Relaxed surfaces of Cs4AuFe3Al3H18 (P-1)

Miller indices refer to the conventional cell with roughly a = 5.4 Å, b = 21.1 Å, c = 4.4 Å, alpha = 84.0°, beta = 115.0°, gamma = 90.0°. A slab's termination, or an adsorbate's site, needn't be the most stable one. Unless it was free, the lattice is the bulk crystal's, which may come from another functional.

A (140) slab (9 Al, 3 Au, 12 Cs, 9 Fe and 54 H atoms), relaxed in r2SCAN+rVV10:
87
Lattice="4.3532 0 0 -2.7281 27.9874 0 0 0 26.3094" pbc="T T F"
H 0.955 5.987 8.006
H 2.713 4.701 8.226
H 2.985 13.517 8.167
H 0.397 12.227 8.308
H 0.629 20.959 8.255
H 2.394 19.673 8.4
H 2.719 6.846 9.032
Al -0.353 5.554 9.174
H 0.405 14.315 9.237
Fe 1.824 5.532 9.262
Al 1.683 13.012 9.321
H -1.954 21.763 9.323
Cs 0.625 9.304 9.418
Fe -0.493 12.992 9.39
Al -0.673 20.463 9.409
H 0.905 4.236 9.496
Cs 2.654 16.741 9.535
Fe 1.504 20.44 9.482
Cs 2.951 1.878 9.624
H 2.945 11.682 9.551
H 0.59 19.129 9.644
Cs 0.296 24.208 9.659
Au -1.931 27.074 9.866
H 0.912 6.372 10.248
H 2.95 13.779 10.422
H 2.76 5.088 10.485
H 0.593 21.227 10.512
H 0.436 12.475 10.591
H -1.918 19.925 10.682
H 2.937 9.211 11.78
H 0.638 16.65 11.902
H 0.4 7.922 12.039
H -1.664 24.121 12.041
H 2.448 15.363 12.182
H 0.142 22.828 12.302
H 0.407 10.072 12.767
Cs 0.678 5.064 12.9
H 2.455 17.524 12.886
Fe -0.501 8.777 13.023
Al 1.675 8.775 13.033
H 0.149 24.983 13.029
Cs 2.714 12.504 13.11
Au 2.912 2.239 13.155
Al -0.629 16.232 13.155
Fe 1.548 16.232 13.155
Cs 0.383 19.961 13.199
H 2.947 7.481 13.28
Fe -0.756 23.687 13.287
Al 1.421 23.69 13.276
H 0.641 14.94 13.424
Cs -1.935 27.401 13.41
H -1.664 22.393 13.542
H 2.954 9.637 14.008
H 0.648 17.102 14.127
H 0.407 8.344 14.268
H -1.657 24.543 14.27
H 2.458 15.815 14.407
H 0.159 23.254 14.53
H 0.661 12.539 15.627
H -1.693 19.99 15.718
H 2.504 11.237 15.797
H 0.336 27.377 15.824
H 0.147 18.686 15.887
H -2.169 26.093 16.062
Au 0.674 5.391 16.444
Cs 2.801 8.257 16.65
Cs 2.873 2.6 16.686
H 2.507 13.335 16.666
H 0.566 0.241 16.814
Fe 1.592 12.024 16.828
Cs 0.442 15.724 16.774
H 0.151 20.783 16.758
Al -0.584 12.002 16.9
Fe -0.764 19.472 16.919
Cs -1.882 23.16 16.891
H 0.697 10.702 16.986
Al 1.413 19.453 16.988
Fe 1.272 26.933 17.048
H -1.662 18.15 17.072
Al -0.904 26.91 17.135
H 0.377 25.619 17.277
H 0.702 12.792 17.909
H -1.654 20.238 18.002
H 2.467 11.506 18.055
H 0.112 18.948 18.142
H 0.383 27.764 18.084
H -2.212 26.478 18.303

A (1-20) slab (9 Al, 3 Au, 12 Cs, 9 Fe and 54 H atoms), relaxed in r2SCAN+rVV10:
87
Lattice="4.3532 0 0 2.3793 23.596 0 0 0 30.9632" pbc="T T F"
H 3.165 7.634 8.11
H 1.395 6.336 8.252
Cs 3.349 10.62 8.958
H 1.339 8.423 9.187
Fe 2.268 7.122 9.33
Al 4.445 7.066 9.274
H 3.163 5.798 9.477
H 0.876 0.464 9.831
H 5.839 22.775 10.023
Cs 1.104 3.536 10.333
H 3.195 7.881 10.395
H 1.362 6.591 10.515
H 3.418 1.303 10.889
Al 4.54 23.559 11.014
Fe 4.337 0 11.071
H 3.264 22.282 11.264
Au 1.168 11.577 11.36
H 5.311 16.997 11.566
H 3.551 15.701 11.732
H 0.91 0.805 12.105
Cs 5.551 20.039 12.06
H 5.806 23.102 12.271
H 3.407 4.147 12.611
H 0.871 5.471 12.552
H 3.495 17.81 12.648
Al 2.243 16.451 12.729
Fe 4.42 16.506 12.798
Cs 1.092 8.432 12.906
H 5.316 15.186 12.955
H 3.409 6.19 13.64
Al 2.143 4.879 13.727
Fe 4.32 4.875 13.709
H 0.878 3.561 13.782
Cs 3.324 12.926 13.774
H 5.352 17.29 13.843
H 3.511 15.978 13.985
H 5.331 21.947 14.325
H 3.522 20.626 14.373
Cs 3.2 1.32 14.639
H 0.867 5.602 14.817
H 3.423 4.284 14.875
H 3.52 22.661 15.421
Au 3.241 9.547 15.482
H 5.34 20.03 15.542
Al 2.254 21.345 15.482
Fe 4.43 21.345 15.482
H 5.614 13.492 16.146
H 3.058 14.81 16.088
Cs 3.281 17.775 16.324
H 3.529 20.743 16.638
H 5.339 22.064 16.59
H 2.97 3.116 16.979
H 1.129 1.805 17.121
Cs 3.157 6.169 17.189
Al 4.338 14.216 17.236
H 5.603 15.534 17.182
H 3.072 12.905 17.323
Fe 2.161 14.219 17.254
H 1.165 3.908 18.008
Cs 5.389 10.662 18.057
Fe 2.061 2.589 18.165
Al 4.238 2.644 18.234
H 2.986 1.285 18.315
H 5.61 13.624 18.411
H 3.074 14.948 18.352
H 3.054 19.589 18.693
H 5.571 18.29 18.859
Cs 3.309 22.652 18.903
H 2.931 3.393 19.231
H 1.17 2.098 19.397
Au 0.96 7.518 19.603
H 5.596 20.409 19.7
Fe 2.144 19.095 19.892
Al 4.321 19.131 19.949
H 3.063 17.792 20.074
H 5.119 12.503 20.448
H 3.286 11.213 20.568
Cs 5.377 15.558 20.631
H 3.021 19.916 20.94
H 5.605 18.631 21.133
H 3.318 13.297 21.487
Fe 4.213 11.973 21.633
Al 2.036 12.028 21.689
H 5.142 10.672 21.776
Cs 3.132 8.475 22.005
H 5.086 12.759 22.711
H 3.316 11.46 22.853

A (1-40) slab (12 Al, 4 Au, 16 Cs, 12 Fe and 72 H atoms), relaxed in r2SCAN+rVV10 with the first 46 atoms held:
116
Lattice="4.3532 0 0 2.6307 29.4138 0 0 0 30.2721" pbc="T T F"
Cs 5.636 14.855 12.739
H 0.877 4.9 12.894
Al 4.579 18.549 12.952
Fe 2.403 18.551 12.953
H 5.59 24.698 13.058
Cs 3.542 22.264 13.174
H 5.846 19.83 13.278
Au 1.19 11.27 13.391
Al 2.505 25.977 13.391
Fe 4.682 25.977 13.391
H 0.887 2.71 13.504
Cs 3.19 0.276 13.608
H 3.774 27.256 13.724
Al 2.153 3.991 13.83
Fe 4.33 3.989 13.829
H 5.855 17.64 13.888
Cs 1.096 7.685 14.043
H 3.421 5.268 14.153
H 3.31 18.914 14.224
H 3.78 25.062 14.321
H 5.59 26.33 14.665
H 3.429 3.077 14.762
H 0.882 4.352 15.102
H 3.548 14.751 15.17
H 5.355 16.026 15.51
H 5.824 22.186 15.608
H 1.12 0.188 16.048
H 3.281 23.455 15.951
H 5.363 13.834 16.119
Cs 3.334 11.418 16.23
H 2.928 1.463 16.384
Al 2.277 15.112 16.442
Fe 4.454 15.114 16.443
H 3.287 21.261 16.548
Cs 5.593 18.827 16.664
H 3.543 16.393 16.768
Au 3.241 7.833 16.881
Fe 2.379 22.54 16.881
Al 4.556 22.54 16.881
H 5.568 28.686 16.995
Cs 3.519 26.253 17.099
H 5.824 23.819 17.214
Fe 2.028 0.552 17.32
Al 4.204 0.554 17.321
H 3.553 14.203 17.378
Cs 3.147 4.248 17.533
H 3.844 21.534 8.183
H 5.608 22.813 8.416
H 6.103 29.01 8.62
H 0.883 0.877 8.859
H 1.404 6.987 9.056
H 5.618 20.66 9.2
H 3.168 8.271 9.267
Cs 3.535 18.195 9.397
Al 2.542 21.96 9.368
Fe 4.718 21.97 9.441
H 3.526 28.134 9.633
H 3.806 23.268 9.688
Cs 5.804 25.699 9.75
Al 2.171 0.019 9.806
Fe 4.347 0.028 9.88
Au 3.505 14.673 10.021
H 3.434 1.325 10.134
H 3.183 6.137 10.087
Cs 1.106 3.73 10.189
Al 4.456 7.437 10.236
Fe 2.279 7.446 10.307
H 3.807 21.118 10.417
H 1.363 8.743 10.531
Cs 3.364 11.099 10.606
H 5.647 22.405 10.675
H 6.067 28.581 10.848
H 0.924 0.459 11.114
H 1.368 6.605 11.293
H 3.205 7.901 11.536
H 5.844 18.184 11.681
H 3.303 19.473 12.03
H 3.772 25.623 12.117
H 5.582 26.898 12.467
H 3.42 3.623 12.558
H 3.309 17.274 12.632
H 1.121 1.829 17.641
H 5.364 15.479 17.714
H 5.832 21.619 17.805
H 3.289 22.894 18.155
H 3.758 29.044 18.243
H 2.939 0.919 18.591
H 1.225 11.201 18.737
H 3.062 12.498 18.979
H 3.507 18.644 19.158
H 5.347 19.936 19.424
H 5.767 26.112 19.597
Cs 1.066 8.004 19.667
H 3.068 10.36 19.741
H 3.254 27.398 19.855
Fe 2.151 11.657 19.965
Al 4.327 11.665 20.036
Cs 3.324 15.372 20.083
H 5.35 17.778 20.139
H 1.247 12.966 20.185
Au 0.926 4.43 20.251
Fe 4.436 19.075 20.393
Al 2.259 19.083 20.466
Cs 5.61 22.818 20.523
H 3.535 20.382 20.639
H 3.255 25.248 20.584
Fe 6.696 26.547 20.831
Cs 0.895 0.908 20.876
Al 4.519 26.556 20.904
H 1.262 10.832 21.005
H 5.796 27.857 21.073
H 3.026 12.116 21.216
H 3.547 18.225 21.413
H 5.311 19.507 21.652
H 5.806 25.704 21.856
H 3.217 26.983 22.089

A (130) slab (9 Al, 3 Au, 12 Cs, 9 Fe and 54 H atoms), relaxed in r2SCAN+rVV10 with the first 30 atoms held:
87
Lattice="4.3532 0 0 -0.4258 25.0114 0 0 0 30.003" pbc="T T F"
Cs 2.711 9.686 12.948
H 2.667 21.322 13.341
H 2.456 14.687 13.4
H 0.123 20.013 13.432
H 2.973 6.721 13.513
H 0.64 12.047 13.545
Fe 1.548 13.367 13.473
Al 3.725 13.367 13.473
H 0.43 5.412 13.604
Cs 0.385 17.048 13.997
H 0.128 22.053 14.439
Al 1.399 20.734 14.52
Fe 3.576 20.732 14.521
H 0.647 14.08 14.565
H 2.669 19.412 14.605
H 2.456 12.768 14.651
Cs 2.393 24.405 15.062
H 0.661 9.267 15.348
H 2.473 7.96 15.437
Au 0.61 2.198 15.525
H 2.674 21.448 15.613
H 0.133 20.141 15.702
Cs 2.754 5.003 15.988
H 2.479 9.995 16.445
H 2.691 16.64 16.399
Fe 1.571 8.676 16.528
Al 3.748 8.674 16.53
H 0.147 15.328 16.484
H 0.666 7.355 16.61
Cs 0.409 12.36 17.053
H 0.408 10.19 8.11
H 2.984 11.477 8.139
Cs 0.664 7.38 9.191
H 2.915 9.478 9.25
Al 1.676 10.883 9.231
H 2.416 17.472 9.16
H 0.641 18.766 9.166
Fe 3.851 10.784 9.282
H 0.374 12.128 9.324
Cs 2.686 14.523 10.072
H 0.6 16.788 10.328
Fe 1.519 18.106 10.32
Al 3.696 18.147 10.266
H 2.413 19.44 10.321
H 0.432 10.131 10.41
H 2.955 11.413 10.423
Cs 0.305 21.765 11.055
H 2.921 6.577 11.231
H 0.439 5.25 11.315
H 0.615 18.752 11.449
H 2.448 17.459 11.455
Au 2.427 24.635 11.455
Cs 0.65 2.269 12.113
H 0.427 7.303 12.299
H 0.632 13.971 12.293
Fe 3.864 5.985 12.393
H 2.454 12.647 12.38
H 2.951 4.668 12.512
Al 1.689 5.989 12.49
H 0.196 17.385 17.473
H 2.214 22.727 17.463
H 0.37 24.053 17.478
H 0.685 9.388 17.61
H 2.736 14.743 17.648
Fe 3.62 16.075 17.559
H 2.475 8.103 17.712
Al 1.442 16.005 17.657
Cs 2.472 19.647 18.055
H 0.408 22.037 18.548
Fe 1.305 23.367 18.588
H 2.225 24.681 18.623
H 0.124 15.464 18.75
H 2.73 16.749 18.7
Al 3.481 23.327 18.661
Cs 0.605 1.947 19.166
H 2.659 11.723 19.328
Au 2.761 4.679 19.401
H 0.177 10.448 19.371
H 2.175 22.669 19.725
H 0.415 23.958 19.774
Cs 0.515 7.618 20.079
H 2.647 9.782 20.489
Fe 3.587 11.079 20.465
H 0.092 12.421 20.453
Al 1.411 11.199 20.584
H 0.122 10.444 21.626
H 2.734 11.767 21.623

A (010) slab (6 Al, 2 Au, 8 Cs, 6 Fe and 36 H atoms), relaxed in r2SCAN+rVV10:
58
Lattice="5.3104 0 0 1.948 8.0309 0 0 0 37.3379" pbc="T T F"
Au 2.92 7.179 8.517
Cs 3.617 0.364 10.241
Cs 1.971 4.46 10.287
H 1.064 1.803 11.891
H 4.448 2.982 11.928
H 4.683 5.816 11.923
H 2.771 6.958 11.967
Fe 5.438 2.394 13.048
H 0.987 3.728 13.033
H 4.61 7.74 13.05
Al 0.966 0.381 13.052
H 4.581 1.061 13.065
Al 4.604 4.404 13.087
H 2.901 5.069 13.115
Fe 3.755 6.405 13.092
H 1.104 1.82 14.178
H 4.505 2.971 14.218
H 4.744 5.828 14.221
H 2.829 7.015 14.25
Cs 3.628 0.37 15.866
Cs 1.944 4.382 15.88
H 1.105 1.787 17.526
H 4.497 2.95 17.522
H 4.727 5.798 17.522
H 2.808 6.962 17.526
Al 0.983 0.358 18.667
H 4.597 1.032 18.662
Fe 5.452 2.366 18.669
H 0.997 3.701 18.676
Al 4.611 4.375 18.671
H 2.915 5.047 18.674
Fe 3.771 6.382 18.669
H 4.627 7.716 18.664
H 1.097 1.782 19.816
H 4.489 2.945 19.812
H 4.734 5.801 19.812
H 2.816 6.965 19.816
Cs 3.65 0.35 21.457
Cs 1.966 4.363 21.472
H 1.089 1.762 23.12
H 4.713 5.749 23.087
H 2.798 6.936 23.117
H 4.49 2.913 23.16
Fe 3.787 6.358 24.246
H 4.641 7.694 24.223
Al 0.99 0.328 24.251
H 4.607 1.005 24.305
Fe 5.466 2.339 24.29
H 1.013 3.671 24.273
Al 4.628 4.351 24.286
H 2.932 5.024 24.288
H 1.146 1.75 25.41
H 4.53 2.93 25.447
H 4.771 5.806 25.371
H 2.859 6.947 25.415
Cs 3.623 0.273 27.051
Cs 1.977 4.368 27.097
Au 4.622 5.584 28.82

A (1-30) slab (9 Al, 3 Au, 12 Cs, 9 Fe and 54 H atoms), relaxed in r2SCAN+rVV10 with the first 31 atoms held:
87
Lattice="4.3532 0 0 4.6816 26.2102 0 0 0 27.938" pbc="T T F"
H 5.612 22.263 11.914
Au 3.492 14.576 12.107
H 1.372 6.889 12.299
H 3.179 8.196 12.463
H 8.127 25.69 12.85
H 0.901 0.783 13.022
Cs 3.398 11.109 13.23
H 3.189 6.107 13.359
H 5.85 18.263 13.407
Fe 2.279 7.418 13.511
Al 4.456 7.42 13.512
H 7.657 19.572 13.574
H 5.723 8.729 13.661
Cs 1.139 3.709 13.786
H 5.59 24.898 13.906
Fe 0 0 14.065
Al 2.177 0 14.065
H 3.445 1.312 14.225
Cs 7.895 22.501 14.344
H 3.312 17.481 14.469
H 1.378 6.638 14.557
Al 4.579 18.79 14.619
Fe 6.756 18.792 14.62
H 3.185 7.948 14.723
H 5.846 20.103 14.771
Cs 5.636 15.101 14.9
H 8.134 25.427 15.109
H 0.908 0.52 15.28
H 5.855 18.014 15.668
H 7.663 19.322 15.831
Au 5.543 11.634 16.024
H 3.804 9.33 8.504
H 5.564 10.62 8.459
H 1.465 2.365 8.982
H 3.223 3.659 9.001
H 8.146 21.867 9.321
Cs 5.815 13.552 9.37
Al 2.505 10.027 9.567
Fe 4.681 10.018 9.644
H 3.772 11.331 9.601
H 5.6 8.704 9.69
Au 3.695 16.015 9.673
H 5.563 23.007 9.704
Cs 3.464 6.542 9.913
H 3.239 1.681 10.125
Al 4.512 2.975 10.072
H 5.54 20.893 10.065
Fe 2.335 3.003 10.154
H 1.411 4.314 10.191
Cs 5.84 25.624 10.461
Al 6.85 22.027 10.562
Fe 4.669 22.081 10.624
Cs 5.905 18.265 10.713
H 3.763 9.404 10.774
H 5.605 10.705 10.763
H 8.099 23.315 11.092
H 1.421 2.313 11.245
H 3.267 3.63 11.302
H 3.772 21.042 11.447
H 3.408 3.859 16.407
H 5.244 5.151 16.42
H 5.814 22.74 16.913
Cs 5.509 8.054 16.957
H 7.649 24.031 16.958
H 0.878 3.187 17.544
Fe 4.328 4.514 17.544
H 3.414 5.837 17.54
H 3.568 15.474 17.514
Cs 3.229 0.768 17.613
Al 2.152 4.498 17.608
H 5.393 16.734 17.567
H 7.655 22.041 18.032
Cs 5.61 19.749 18.083
Al 4.563 23.378 18.129
Fe 6.74 23.359 18.066
H 5.836 24.687 18.093
Cs 3.361 12.677 18.503
H 3.443 3.864 18.704
H 5.213 5.174 18.696
H 5.434 14.755 18.651
Fe 4.496 16.059 18.681
Al 6.671 16.144 18.73
H 3.613 17.4 18.71
H 5.847 22.691 19.211
H 7.618 23.992 19.236
H 3.586 15.401 19.818
H 5.367 16.693 19.854
